Relaxed point defects in Sc4Bi3Te (Cmmm)

Each is one defect in a periodic cell, named by the atoms that it adds and removes. Nearby atoms may have rearranged, and its site needn't be the most stable one. Unless it was free, the lattice is the bulk crystal's, which may come from another functional.

One Sc vacancy (Bi18Sc23Te6), relaxed in r2SCAN+rVV10:
47
Lattice="-4.2085 5.9526 8.418 -4.2085 -5.9526 8.418 16.834 0 -8.418" pbc="T T T"
Sc 10.542 0 -4.211
Sc 14.73 0 -4.228
Sc 12.655 -2.981 -2.084
Te 8.411 0 -2.097
Bi 12.629 0 -2.115
Sc 12.655 2.981 -2.084
Bi 4.141 0 -2.03
Bi 6.313 -2.979 0.002
Bi 10.518 -2.975 -0.002
Sc 6.247 0 0.006
Sc 10.554 0 -0.006
Bi 6.313 2.979 0.002
Bi 10.518 2.975 -0.002
Bi 4.147 0 2.04
Sc 8.413 -2.986 2.11
Sc 4.184 -2.941 2.092
Te -0.005 0 2.112
Te 8.423 0 2.101
Sc 4.184 2.941 2.092
Sc 8.413 2.986 2.11
Bi 2.095 -2.977 4.219
Bi 6.313 -2.981 4.211
Sc 2.142 0 4.164
Sc 6.276 0 4.196
Bi 2.095 2.977 4.219
Bi 6.313 2.981 4.211
Sc -0.028 -3.008 6.335
Sc 4.207 -2.963 6.308
Te 0.011 0 6.305
Bi 4.202 0 6.324
Te 8.392 0 6.286
Sc -0.028 3.008 6.335
Sc 4.207 2.963 6.308
Bi -2.102 -3.036 8.418
Sc -2.123 0 8.416
Sc 2.109 0 8.427
Sc 6.334 0 8.414
Bi -2.102 3.036 8.418
Sc -4.179 -2.98 10.494
Bi -4.218 0 10.529
Te -0.013 0 10.538
Bi 4.213 0 10.511
Sc -4.179 2.98 10.494
Bi -6.306 -2.976 12.615
Bi -6.306 2.976 12.615
Sc -6.278 0 12.674
Sc -2.163 0 12.659

One Te vacancy (Bi18Sc24Te5), relaxed in r2SCAN+rVV10:
47
Lattice="-4.2085 5.9526 8.418 -4.2085 -5.9526 8.418 16.834 0 -8.418" pbc="T T T"
Bi 12.661 0 -6.315
Sc 10.539 0 -4.222
Sc 12.627 -2.97 -2.105
Bi 4.191 0 -2.085
Te 8.417 0 -2.105
Bi 12.643 0 -2.125
Sc 12.627 2.971 -2.105
Bi 6.311 -2.975 0.004
Bi 10.533 -2.988 0.003
Sc 2.104 0 -0.01
Sc 6.295 0 0.012
Sc 10.542 0 -0.016
Bi 6.311 2.975 0.004
Bi 10.533 2.988 0.003
Sc 4.2 -2.959 2.108
Sc 8.425 -2.993 2.1
Bi 4.173 0 2.106
Te 8.419 0 2.1
Sc 4.2 2.96 2.108
Sc 8.425 2.993 2.1
Bi -2.094 -2.964 4.199
Bi 2.093 -2.964 4.205
Bi 6.315 -2.977 4.204
Sc -2.104 0 4.218
Sc 2.117 0 4.233
Sc 6.298 0 4.195
Bi -2.094 2.965 4.199
Bi 2.093 2.964 4.205
Bi 6.315 2.977 4.204
Sc -0.001 -2.982 6.313
Sc 4.209 -2.976 6.313
Te 0.001 0 6.313
Bi 4.209 0 6.313
Te 8.416 0 6.313
Sc -0.001 2.982 6.313
Sc 4.209 2.976 6.313
Bi -2.114 -2.988 8.427
Sc -2.113 0 8.417
Sc 2.12 0 8.432
Sc 6.3 0 8.393
Bi -2.114 2.988 8.427
Sc -4.208 -2.963 10.522
Bi -4.208 0 10.522
Te -0.002 0 10.526
Sc -4.208 2.963 10.522
Sc -6.304 0 12.627
Sc -2.125 0 12.642
